Relaxed structures: P42/n Zr3Ge(110) on Pnma MoO3(100)

1 cell of Zr3Ge(110) on 6 of MoO3(100), with [001] along [011]; the film is strained by +4.1% and −3.1% in the plane and −0.2% along its normal. The learned potential PET-MAD placed the film on the substrate, for up to three pairs of terminations. DFT then relaxed up to 6 Å on each side of the interface, with the rest of the substrate held and the rest of the film rigid, and the same atoms of each slab alone.

The interface (16 Ge, 36 Mo, 108 O and 48 Zr atoms), relaxed in r2SCAN+rVV10:
208
Lattice="3.6869 3.9015 0 -11.0606 11.7044 0 0 0 48" pbc="T T F"
O -2.768 4.014 6.649
O 0.919 4.014 6.649
O -6.455 7.915 6.649
O -2.768 7.915 6.649
O -10.141 11.816 6.649
O -6.455 11.816 6.649
Mo -2.768 4.184 8.306
Mo 0.919 4.184 8.306
Mo -6.454 8.085 8.306
Mo -2.767 8.085 8.306
Mo -10.141 11.987 8.306
Mo -6.454 11.987 8.306
O 0.918 2.015 8.522
O -2.769 5.917 8.522
O 0.918 5.917 8.522
O -6.456 9.818 8.522
O -2.769 9.818 8.522
O -6.456 13.72 8.522
O -0.925 3.886 8.847
O 2.762 3.886 8.847
O -4.612 7.787 8.847
O -0.925 7.787 8.847
O -8.299 11.689 8.847
O -4.612 11.689 8.847
O -2.769 3.903 10.684
O 0.917 3.903 10.684
O -6.456 7.804 10.684
O -2.769 7.804 10.684
O -10.143 11.706 10.684
O -6.456 11.706 10.684
O -0.927 1.88 10.983
O -4.614 5.781 10.983
O -0.927 5.781 10.983
O -8.3 9.682 10.983
O -4.614 9.682 10.983
O -8.3 13.584 10.983
Mo -0.923 3.609 11.211
Mo 2.764 3.609 11.211
Mo -4.61 7.511 11.211
Mo -0.923 7.51 11.211
Mo -8.297 11.412 11.211
Mo -4.61 11.412 11.211
O -0.922 3.767 12.876
O 2.765 3.767 12.876
O -4.609 7.669 12.876
O -0.922 7.669 12.876
O -8.296 11.57 12.876
O -4.609 11.57 12.876
O 0.922 1.817 13.471
O -2.765 5.718 13.471
O 0.922 5.718 13.471
O -6.452 9.62 13.471
O -2.765 9.62 13.471
O -6.452 13.521 13.471
Mo 0.922 1.651 15.137
Mo -2.765 5.553 15.137
Mo 0.922 5.553 15.137
Mo -6.452 9.454 15.137
Mo -2.765 9.454 15.137
Mo -6.452 13.355 15.137
O -2.765 3.819 15.359
O 0.922 3.819 15.359
O -6.452 7.721 15.359
O -2.765 7.721 15.359
O -10.139 11.622 15.359
O -6.452 11.622 15.359
O -0.922 1.95 15.667
O -4.609 5.852 15.667
O -0.922 5.852 15.667
O -8.296 9.753 15.667
O -4.609 9.753 15.667
O -8.296 13.655 15.667
O 0.922 1.951 17.488
O -2.765 5.852 17.488
O 0.922 5.852 17.488
O -6.452 9.754 17.488
O -2.765 9.754 17.488
O -6.452 13.655 17.488
O -0.922 3.984 17.796
O 2.765 3.984 17.796
O -4.609 7.885 17.796
O -0.922 7.885 17.796
O -8.296 11.787 17.796
O -4.609 11.787 17.796
Mo -0.922 2.25 18.018
Mo -4.609 6.152 18.018
Mo -0.922 6.152 18.018
Mo -8.296 10.053 18.018
Mo -4.609 10.053 18.018
Mo -8.296 13.955 18.018
O -0.922 2.085 19.684
O -4.609 5.986 19.684
O -0.922 5.986 19.684
O -8.296 9.888 19.684
O -4.609 9.888 19.684
O -8.296 13.789 19.684
O -2.765 4.035 20.279
O 0.922 4.035 20.279
O -6.452 7.937 20.279
O -2.765 7.937 20.279
O -10.139 11.838 20.279
O -6.452 11.838 20.279
Mo -2.784 4.048 21.928
Mo 0.958 4.044 21.932
Mo -6.432 7.943 21.929
Mo -2.771 7.948 21.934
Mo -10.13 11.86 21.936
Mo -6.475 11.858 21.927
O 0.993 2.099 22.188
O -2.803 5.973 22.188
O 0.919 5.965 22.214
O -6.443 9.872 22.228
O -2.734 9.9 22.185
O -6.483 13.782 22.18
O -0.9 4.021 22.614
O -0.944 7.884 22.642
O -4.597 11.88 22.605
O -8.304 11.805 22.679
O 2.793 4.133 22.786
O -4.612 7.99 22.799
O -4.367 5.866 24.517
O -7.932 13.768 24.532
O -2.701 3.742 24.648
Mo -0.947 4.256 24.638
Mo -4.624 12.184 24.606
O -1.159 6.014 24.689
Mo -0.9 7.921 24.717
O -6.327 11.538 24.664
O 0.838 3.629 24.787
Mo 2.838 3.805 24.834
O -6.65 7.427 24.788
Mo -4.641 7.598 24.799
O -8.576 10.039 24.787
Mo -8.201 11.949 24.758
O -2.815 8.125 24.856
O -10.104 12.19 24.899
O -1.192 1.615 26.096
O -5.032 9.23 26.094
O -0.936 4.47 26.684
O -4.66 12.256 26.669
O -4.476 6.846 26.826
O -7.992 14.794 26.832
O -1.115 8.065 26.911
O -8.4 12.093 26.952
Zr 1.117 4.018 27.072
Zr -3.222 8.487 27.138
Zr 0.584 0.865 27.196
Zr -6.341 7.803 27.159
Zr -1.812 2.9 27.743
Zr -8.416 10.134 27.724
Zr -5.474 10.635 27.695
Zr -1.112 6.205 27.809
Zr -4.183 5.576 28.553
Zr -7.704 13.49 28.558
Ge -3.179 10.16 29.396
Ge 2.533 4.59 29.45
Zr 0.413 2.873 29.98
Ge -1.885 4.726 30.037
Ge -7.129 10.947 30.042
Zr -5.373 8.615 30.066
Zr -4.832 12.329 30.443
Zr 0.483 6.237 30.474
Zr -2.418 7.544 30.503
Zr -9.776 11.472 30.535
Zr -7.517 12.996 32.123
Zr 2.3 4.356 32.219
Zr -3.781 5.248 32.162
Zr -3.032 10.411 32.19
Ge 0.907 1.878 32.588
Zr -0.813 4.177 32.625
Ge -4.377 8.01 32.581
Zr -6.576 9.87 32.615
Ge 0.716 6.52 33.241
Ge -5.059 12.095 33.25
Zr -1.931 7.354 33.761
Zr -9.548 11.033 33.756
Zr -0.709 1.851 34.946
Zr -4.359 9.707 34.917
Zr 2.217 2.506 35.036
Zr -4.917 6.635 35.041
Zr -2.888 4.423 35.419
Zr -6.817 11.992 35.412
Zr 0.037 5.07 35.513
Zr -7.371 8.918 35.538
Zr -2.203 7.608 36.675
Zr -9.805 11.282 36.667
Ge 2.291 4.34 37.237
Ge -3.01 10.45 37.228
Zr 0.133 2.772 37.845
Ge -1.564 5.066 37.864
Zr -5.172 8.761 37.885
Ge -7.366 10.599 37.875
Zr 0.717 6.517 38.224
Zr -4.224 5.641 38.334
Zr -5.043 12.119 38.268
Zr -7.963 13.395 38.292
Zr -2 7.154 39.881
Zr -9.355 11.076 39.898
Zr 2.413 4.511 40.045
Zr -3.172 10.287 40.07
Ge 1.059 2.11 40.436
Zr -0.961 4.117 40.451
Ge -4.58 7.827 40.517
Zr -6.471 9.976 40.477
Ge 0.545 6.367 41.044
Ge -4.911 12.252 41.068
Zr -3.891 5.141 41.285
Zr -7.471 13.078 41.282

The strained slab of P42/n Zr3Ge(110) alone (16 Ge and 48 Zr atoms), relaxed in r2SCAN+rVV10:
64
Lattice="3.6869 3.9015 0 -11.0606 11.7044 0 0 0 28" pbc="T T F"
Zr 1.165 4.038 6.927
Zr -6.351 7.821 6.907
Zr 0.807 1.003 7.271
Zr -3.443 8.224 7.275
Zr -5.429 10.762 7.447
Zr -1.635 2.99 7.461
Zr -8.426 10.032 7.545
Zr -1.074 6.145 7.565
Zr -4.2 5.453 8.573
Zr -7.65 13.457 8.629
Ge 2.606 4.585 9.208
Ge -3.168 10.172 9.2
Zr 0.449 2.908 9.795
Ge -1.766 4.748 9.839
Zr -5.315 8.569 9.782
Ge -7.041 10.867 9.822
Zr 0.599 6.279 10.204
Zr -2.35 7.513 10.224
Zr -4.776 12.303 10.186
Zr -9.66 11.5 10.287
Zr -3.718 5.238 11.941
Zr -7.454 12.986 11.902
Zr 2.362 4.346 11.997
Zr -2.969 10.401 11.968
Ge 0.97 1.868 12.366
Zr -0.751 4.167 12.403
Ge -4.314 8 12.359
Zr -6.514 9.86 12.393
Ge 0.779 6.51 13.02
Ge -4.997 12.085 13.029
Zr -1.869 7.344 13.539
Zr -9.486 11.023 13.534
Zr -0.647 1.841 14.725
Zr -4.297 9.697 14.695
Zr 2.279 2.496 14.814
Zr -4.855 6.625 14.82
Zr -2.825 4.413 15.198
Zr -6.755 11.982 15.19
Zr 0.099 5.06 15.291
Zr -7.308 8.908 15.316
Zr -9.743 11.272 16.445
Zr -2.14 7.598 16.453
Ge 2.354 4.33 17.015
Ge -2.947 10.44 17.006
Zr 0.195 2.762 17.623
Ge -1.502 5.056 17.642
Zr -5.109 8.751 17.663
Ge -7.304 10.589 17.653
Zr 0.779 6.507 18.002
Zr -4.98 12.109 18.046
Zr -4.161 5.631 18.113
Zr -7.901 13.385 18.07
Zr -1.937 7.144 19.66
Zr -9.293 11.066 19.677
Zr 2.475 4.501 19.824
Zr -3.109 10.277 19.848
Ge 1.121 2.1 20.214
Zr -0.899 4.107 20.229
Ge -4.518 7.817 20.295
Zr -6.409 9.966 20.255
Ge 0.608 6.357 20.822
Ge -4.848 12.242 20.846
Zr -3.828 5.131 21.064
Zr -7.409 13.068 21.06

The interface (16 Ge, 36 Mo, 108 O and 48 Zr atoms), relaxed in r2SCAN+rVV10:
208
Lattice="3.6869 3.9015 0 -11.0606 11.7044 0 0 0 48" pbc="T T F"
O -2.768 4.014 6.561
O 0.919 4.014 6.561
O -6.455 7.915 6.561
O -2.768 7.915 6.561
O -10.141 11.816 6.561
O -6.455 11.816 6.561
Mo -2.768 4.184 8.217
Mo 0.919 4.184 8.217
Mo -6.454 8.085 8.217
Mo -2.767 8.085 8.217
Mo -10.141 11.987 8.217
Mo -6.454 11.987 8.217
O 0.918 2.015 8.434
O -2.769 5.917 8.434
O 0.918 5.917 8.434
O -6.456 9.818 8.434
O -2.769 9.818 8.434
O -6.456 13.72 8.434
O -0.925 3.886 8.758
O 2.762 3.886 8.758
O -4.612 7.787 8.758
O -0.925 7.787 8.758
O -8.299 11.689 8.758
O -4.612 11.689 8.758
O -2.769 3.903 10.595
O 0.917 3.903 10.595
O -6.456 7.804 10.595
O -2.769 7.804 10.595
O -10.143 11.706 10.595
O -6.456 11.706 10.595
O -0.927 1.88 10.895
O -4.614 5.781 10.895
O -0.927 5.781 10.895
O -8.3 9.682 10.895
O -4.614 9.682 10.895
O -8.3 13.584 10.895
Mo -0.923 3.609 11.123
Mo 2.764 3.609 11.123
Mo -4.61 7.511 11.123
Mo -0.923 7.51 11.123
Mo -8.297 11.412 11.123
Mo -4.61 11.412 11.123
O -0.922 3.767 12.787
O 2.765 3.767 12.787
O -4.609 7.669 12.787
O -0.922 7.669 12.787
O -8.296 11.57 12.787
O -4.609 11.57 12.787
O 0.922 1.817 13.382
O -2.765 5.718 13.382
O 0.922 5.718 13.382
O -6.452 9.62 13.382
O -2.765 9.62 13.382
O -6.452 13.521 13.382
Mo 0.922 1.651 15.048
Mo -2.765 5.553 15.048
Mo 0.922 5.553 15.048
Mo -6.452 9.454 15.048
Mo -2.765 9.454 15.048
Mo -6.452 13.355 15.048
O -2.765 3.819 15.271
O 0.922 3.819 15.271
O -6.452 7.721 15.271
O -2.765 7.721 15.271
O -10.139 11.622 15.271
O -6.452 11.622 15.271
O -0.922 1.95 15.579
O -4.609 5.852 15.579
O -0.922 5.852 15.579
O -8.296 9.753 15.579
O -4.609 9.753 15.579
O -8.296 13.655 15.579
O 0.922 1.951 17.399
O -2.765 5.852 17.399
O 0.922 5.852 17.399
O -6.452 9.754 17.399
O -2.765 9.754 17.399
O -6.452 13.655 17.399
O -0.922 3.984 17.707
O 2.765 3.984 17.707
O -4.609 7.885 17.707
O -0.922 7.885 17.707
O -8.296 11.787 17.707
O -4.609 11.787 17.707
Mo -0.922 2.25 17.93
Mo -4.609 6.152 17.93
Mo -0.922 6.152 17.93
Mo -8.296 10.053 17.93
Mo -4.609 10.053 17.93
Mo -8.296 13.955 17.93
O -0.922 2.085 19.596
O -4.609 5.986 19.596
O -0.922 5.986 19.596
O -8.296 9.888 19.596
O -4.609 9.888 19.596
O -8.296 13.789 19.596
O -2.765 4.035 20.191
O 0.922 4.035 20.191
O -6.452 7.937 20.191
O -2.765 7.937 20.191
O -10.139 11.838 20.191
O -6.452 11.838 20.191
Mo -2.713 4.067 21.849
Mo 0.86 4.078 21.844
Mo -6.423 7.975 21.837
Mo -6.454 11.868 21.841
Mo -2.706 7.966 21.851
Mo -10.15 11.89 21.856
O 0.979 2.069 22.103
O -2.74 5.949 22.108
O 0.876 5.953 22.139
O -6.389 9.886 22.058
O -2.75 9.88 22.118
O -6.482 13.757 22.124
O -0.934 3.944 22.445
O -4.595 7.862 22.534
O 2.719 4.137 22.559
O -8.252 11.753 22.567
O -0.856 7.869 22.664
O -4.586 11.886 22.69
O -2.871 7.789 24.325
O -10.133 11.876 24.288
O -8.265 13.827 24.36
Mo -4.662 7.504 24.535
O -6.157 8.789 24.533
Mo 2.778 3.955 24.603
Mo -8.299 12.038 24.635
Mo -4.47 12.176 24.628
O -4.728 5.78 24.704
Mo -1.057 7.625 24.716
O -6.376 11.764 24.773
O -1.059 5.777 24.945
O 0.882 4.068 25.138
O -0.923 2.023 25.378
O -8.331 10.021 25.398
O -3.979 10.659 25.431
O -2.936 3.906 25.553
Mo -0.938 4.061 25.787
Zr -5.809 9.946 26.262
O -4.557 8.267 26.426
O 2.979 3.414 26.555
O -1.595 7.891 26.63
O -8.807 12.276 26.557
Zr 1.667 5.011 26.97
O -7.133 8.913 27.461
Zr -8.67 10.431 27.492
O -1.651 3.013 27.595
Zr -3.418 4.267 27.569
Zr -3.159 8.144 27.892
Zr -8.461 13.739 27.959
Ge -0.91 5.669 28.101
Ge -6.371 11.898 28.263
Ge -4.962 6.277 28.855
Zr -3.737 11.508 28.984
Ge -10.615 12.117 28.968
Zr -0.332 3.115 29.196
Zr -2.603 5.645 30.392
Zr -6.178 13.626 30.401
Zr 0.271 6.201 30.61
Zr -6.692 10.503 30.639
Zr 2.372 4.094 30.971
Zr -4.793 8.079 31.009
Zr -1.852 8.72 31.019
Zr -9.141 12.74 31.082
Zr -0.617 3.34 32.209
Zr -4.027 11.404 32.165
Ge -3.245 4.199 32.733
Ge -8.531 10.326 32.723
Zr -1.715 6.543 33.348
Ge 1.847 2.706 33.391
Ge -3.437 8.843 33.388
Zr -7.015 12.555 33.358
Zr 1.249 5.469 33.812
Zr -4.824 6.363 33.754
Zr -10.558 12.009 33.785
Zr -6.076 9.421 33.853
Zr -0.111 3.188 35.495
Zr -3.049 4.45 35.522
Zr -3.847 10.936 35.456
Zr -8.778 10.099 35.551
Ge -0.707 5.95 35.913
Zr -2.906 7.81 35.947
Ge -6.483 11.522 35.92
Zr -8.204 13.821 35.957
Ge -5.077 6.133 36.583
Ge -10.361 12.262 36.574
Zr 1.726 5.26 37.058
Zr -5.858 8.974 37.057
Zr -0.697 7.661 38.256
Zr -8.119 11.496 38.3
Zr -1.224 4.586 38.428
Zr -5.175 12.157 38.423
Zr 0.677 2.305 38.772
Zr -3.632 6.855 38.845
Zr -3.112 10.026 38.751
Zr -7.35 14.672 38.833
Zr 1.451 5.456 40.016
Zr -6.058 9.211 39.984
Ge -3.012 4.447 40.602
Ge -8.72 10.039 40.668
Zr -1.461 6.671 41.036
Zr -7.218 12.349 41.021
Ge 2.08 2.865 41.246
Ge -3.575 8.578 41.244
Zr -5.004 6.256 41.361
Zr -10.418 12.168 41.359
Zr -0.536 3.596 41.485
Zr -4.311 11.292 41.452

The strained slab of P42/n Zr3Ge(110) alone (16 Ge and 48 Zr atoms), relaxed in r2SCAN+rVV10:
64
Lattice="3.6869 3.9015 0 -11.0606 11.7044 0 0 0 26.88" pbc="T T F"
Zr 1.876 5.004 6.679
Zr -5.389 9.012 6.744
Zr -3.011 4.188 6.799
Ge -0.75 5.713 6.811
Zr -8.347 10.206 6.784
Ge -6.091 11.759 6.833
Zr -2.521 7.927 7.014
Zr -8.207 13.635 7.026
Ge -4.699 6.337 7.417
Ge -10.367 11.973 7.448
Zr -0.125 3.137 8.058
Zr -3.639 11.123 8.088
Zr -2.366 5.693 9.258
Zr -6.106 13.469 9.261
Zr 0.647 6.277 9.351
Zr -6.577 10.331 9.379
Zr 2.561 4.015 9.667
Zr -4.562 8.136 9.713
Zr -1.605 8.825 9.785
Zr -9.036 12.643 9.823
Zr -0.394 3.38 11.036
Zr -3.892 11.365 11.049
Ge -3.057 4.171 11.52
Ge -8.342 10.299 11.51
Zr -1.527 6.515 12.135
Zr -6.826 12.527 12.145
Ge 2.036 2.678 12.178
Ge -3.249 8.815 12.175
Zr -4.636 6.335 12.541
Zr 1.438 5.441 12.599
Zr -5.888 9.393 12.64
Zr -10.37 11.982 12.572
Zr -3.659 10.908 14.243
Zr 0.077 3.16 14.282
Zr -2.86 4.422 14.309
Zr -8.589 10.071 14.338
Ge -0.519 5.922 14.7
Zr -2.718 7.782 14.734
Ge -6.295 11.494 14.708
Zr -8.016 13.793 14.745
Ge -4.888 6.105 15.37
Ge -10.173 12.235 15.361
Zr 1.914 5.232 15.845
Zr -5.67 8.946 15.844
Zr -0.508 7.633 17.044
Zr -7.931 11.469 17.087
Zr -1.035 4.558 17.216
Zr -4.987 12.13 17.21
Zr -2.923 9.998 17.538
Zr 0.866 2.277 17.559
Zr -3.444 6.827 17.632
Zr -7.161 14.644 17.62
Zr 1.64 5.428 18.803
Zr -5.869 9.183 18.772
Ge -2.824 4.42 19.39
Ge -8.531 10.011 19.456
Zr -1.273 6.643 19.823
Zr -7.029 12.322 19.809
Ge 2.268 2.837 20.033
Ge -3.386 8.551 20.031
Zr -4.816 6.228 20.148
Zr -10.229 12.14 20.146
Zr -4.123 11.264 20.239
Zr -0.348 3.568 20.272
